Relaxed point defects in W7Na3N12 (P-31m)

Each is one defect in a periodic cell, named by the atoms that it adds and removes. Nearby atoms may have rearranged, and its site needn't be the most stable one. Unless it was free, the lattice is the bulk crystal's, which may come from another functional.

One N vacancy (N47Na12W28), relaxed in r2SCAN:
87
Lattice="-10.1026 0 0 5.0513 -8.7491 0 0 0 10.8366" pbc="T T T"
W -7.566 -4.364 0.008
W -2.514 -4.385 0.008
N -5.824 -7.348 1.216
N -3.328 -5.8 1.236
N 1.726 -5.773 1.233
N -5.953 -4.356 1.231
N -0.901 -4.394 1.231
N -3.325 -2.976 1.233
N -8.379 -2.949 1.236
N -0.773 -1.401 1.216
N -3.429 0 1.229
N -0.799 -7.385 1.284
N -5.851 -1.365 1.284
W -4.196 -7.257 2.484
W 0.906 -7.245 2.502
W -6.705 -5.862 2.495
W -1.661 -5.885 2.503
W -4.247 -4.372 2.504
W 0.805 -4.377 2.504
W -6.713 -2.865 2.503
W -1.653 -2.887 2.495
W -4.145 -1.504 2.502
W 0.855 -1.492 2.484
W -1.69 0 2.474
W -6.651 0 2.607
N -8.405 0 3.509
N -5.851 -7.288 3.693
N -3.353 -5.821 3.704
N 1.717 -5.804 3.699
N -5.909 -4.357 3.695
N -0.858 -4.392 3.695
N -8.405 -2.929 3.704
N -3.335 -2.945 3.699
N -0.8 -1.461 3.693
N -3.337 0 3.696
N -0.781 -7.315 3.754
N -5.833 -1.435 3.754
Na -2.515 -7.271 5.436
Na 2.532 -7.282 5.413
Na -5.053 -5.818 5.419
Na 0.013 -5.821 5.429
Na -7.572 -4.37 5.421
Na -2.521 -4.38 5.421
Na -5.038 -2.928 5.429
Na -0.001 -2.931 5.419
Na -7.566 -1.478 5.436
Na -2.52 -1.467 5.413
Na -5.015 0 5.45
Na -0.015 0 5.417
N -4.23 -7.312 7.129
N 0.819 -7.3 7.134
N -1.704 -5.813 7.137
N 3.349 -5.807 7.129
N -4.192 -4.38 7.137
N 0.86 -4.369 7.137
N -6.756 -2.936 7.137
N -1.702 -2.942 7.129
N -4.233 -1.449 7.134
N 0.821 -1.438 7.129
N -6.73 0 7.135
N -1.681 0 7.134
W -0.882 -7.251 8.336
W 4.171 -7.239 8.324
W -3.401 -5.878 8.341
W 1.652 -5.868 8.335
W -5.848 -4.371 8.338
W -0.797 -4.378 8.338
W -3.399 -2.881 8.335
W 1.65 -2.871 8.341
W -5.933 -1.498 8.336
W -0.88 -1.51 8.324
W -8.389 0 8.332
W -3.36 0 8.319
N -4.26 -7.353 9.614
N 0.8 -7.331 9.61
N -1.724 -5.779 9.601
N 3.323 -5.765 9.593
N -4.143 -4.38 9.604
N 0.909 -4.369 9.604
N -6.775 -2.97 9.601
N -1.728 -2.984 9.593
N -4.251 -1.418 9.61
N 0.791 -1.396 9.614
N -6.695 0 9.618
N -1.714 0 9.598
W -0.19 0 10.701
W -5.034 0 10.771
